Relaxed surfaces of Ca5Sb4O15 (P-3c1)

Miller indices refer to the conventional cell with roughly a = 5.4 Å, c = 23.0 Å. A slab's termination, or an adsorbate's site, needn't be the most stable one. Unless it was free, the lattice is the bulk crystal's, which may come from another functional.

A (0001) slab (10 Ca, 30 O and 8 Sb atoms), relaxed in r2SCAN:
48
Lattice="5.5182 0 0 -2.7591 4.7789 0 0 0 36.7518" pbc="T T F"
Ca 2.759 1.593 7.911
O 0.603 1.556 8.353
O -1.713 3.479 8.353
O 1.11 4.523 8.353
Sb 0 0 9.27
Ca 0 3.186 9.826
O 1.583 0.334 10.631
O 4.438 1.204 10.631
O 2.257 3.241 10.631
Sb 2.759 1.593 11.612
Ca 0 0 12.766
O 3.204 0.014 12.76
O 1.169 1.997 12.76
O 3.904 2.768 12.76
Sb 0 3.186 13.881
O -0.474 1.508 14.818
O 1.69 3.615 14.818
O -1.217 4.435 14.818
Ca 2.759 1.593 15.404
Sb 0 0 16.223
O 3.82 0.295 17.065
O 1.104 1.323 17.065
O 3.353 3.161 17.065
Ca 0 3.186 17.976
Ca 2.759 1.593 18.776
O -0.594 1.618 19.686
O 1.655 3.456 19.686
O -1.061 4.484 19.686
Sb 0 0 20.529
Ca 0 3.186 21.348
O 3.976 0.344 21.934
O 1.069 1.164 21.934
O 3.233 3.271 21.934
Sb 2.759 1.593 22.87
Ca 0 0 23.986
O -1.145 2.011 23.992
O 1.59 2.782 23.992
O -0.445 4.765 23.992
Sb 0 3.186 25.14
O 0.503 1.538 26.121
O -1.679 3.575 26.121
O 1.176 4.445 26.121
Ca 2.759 1.593 26.925
Sb 0 0 27.482
O 1.649 0.256 28.399
O 4.472 1.3 28.399
O 2.156 3.223 28.399
Ca 0 3.186 28.841

A (0001) slab with OH added as an adsorbate (10 Ca, 1 H, 31 O and 8 Sb atoms, net moment 1 μB), relaxed in r2SCAN with the first 39 atoms held:
50
Lattice="5.5182 0 0 -2.7591 4.7789 0 0 0 36.7518" pbc="T T F"
Ca 2.759 1.593 6.661
O 0.603 1.556 7.103
O -1.713 3.479 7.103
O 1.11 4.523 7.103
Sb 0 0 8.02
Ca 0 3.186 8.576
O 1.583 0.334 9.381
O 4.438 1.204 9.381
O 2.257 3.241 9.381
Sb 2.759 1.593 10.362
Ca 0 0 11.516
O 3.204 0.014 11.51
O 1.169 1.997 11.51
O 3.904 2.768 11.51
Sb 0 3.186 12.631
O -0.474 1.508 13.568
O 1.69 3.615 13.568
O -1.217 4.435 13.568
Ca 2.759 1.593 14.154
Sb 0 0 14.973
O 3.82 0.295 15.815
O 1.104 1.323 15.815
O 3.353 3.161 15.815
Ca 0 3.186 16.726
Ca 2.759 1.593 17.526
O -0.594 1.618 18.436
O 1.655 3.456 18.436
O -1.061 4.484 18.436
Sb 0 0 19.279
Ca 0 3.186 20.098
O 3.976 0.344 20.684
O 1.069 1.164 20.684
O 3.233 3.271 20.684
Sb 2.759 1.593 21.62
Ca 0 0 22.736
O -1.145 2.011 22.742
O 1.59 2.782 22.742
O -0.445 4.765 22.742
Sb 0 3.186 23.89
O -1.717 3.59 24.809
O 1.198 4.474 24.823
O 0.503 1.529 24.861
Ca 2.78 1.607 25.609
Sb 2.735 4.761 26.201
O 1.732 0.121 27.001
O 2.129 3.203 27.114
O 4.509 1.308 27.166
Ca 0.06 3.148 27.93
H 3.049 0.927 28.59
O 2.42 0.382 29.106

A (0001) slab with OH added as an adsorbate (10 Ca, 1 H, 31 O and 8 Sb atoms, net moment 1 μB), relaxed in r2SCAN with the first 39 atoms held:
50
Lattice="5.5182 0 0 -2.7591 4.7789 0 0 0 36.7518" pbc="T T F"
Ca 2.759 1.593 6.661
O 0.603 1.556 7.103
O -1.713 3.479 7.103
O 1.11 4.523 7.103
Sb 0 0 8.02
Ca 0 3.186 8.576
O 1.583 0.334 9.381
O 4.438 1.204 9.381
O 2.257 3.241 9.381
Sb 2.759 1.593 10.362
Ca 0 0 11.516
O 3.204 0.014 11.51
O 1.169 1.997 11.51
O 3.904 2.768 11.51
Sb 0 3.186 12.631
O -0.474 1.508 13.568
O 1.69 3.615 13.568
O -1.217 4.435 13.568
Ca 2.759 1.593 14.154
Sb 0 0 14.973
O 3.82 0.295 15.815
O 1.104 1.323 15.815
O 3.353 3.161 15.815
Ca 0 3.186 16.726
Ca 2.759 1.593 17.526
O -0.594 1.618 18.436
O 1.655 3.456 18.436
O -1.061 4.484 18.436
Sb 0 0 19.279
Ca 0 3.186 20.098
O 3.976 0.344 20.684
O 1.069 1.164 20.684
O 3.233 3.271 20.684
Sb 2.759 1.593 21.62
Ca 0 0 22.736
O -1.145 2.011 22.742
O 1.59 2.782 22.742
O -0.445 4.765 22.742
Sb 0 3.186 23.89
O -1.713 3.559 24.835
O 1.196 4.475 24.833
O 0.521 1.525 24.85
Ca 2.772 1.571 25.711
Sb 0.012 0.009 26.182
O 1.659 0.184 27.116
O 2.066 3.239 27.107
O 4.519 1.298 27.179
Ca -0.049 3.194 27.93
H 4.485 0.173 28.711
O 1.667 4.108 29.214
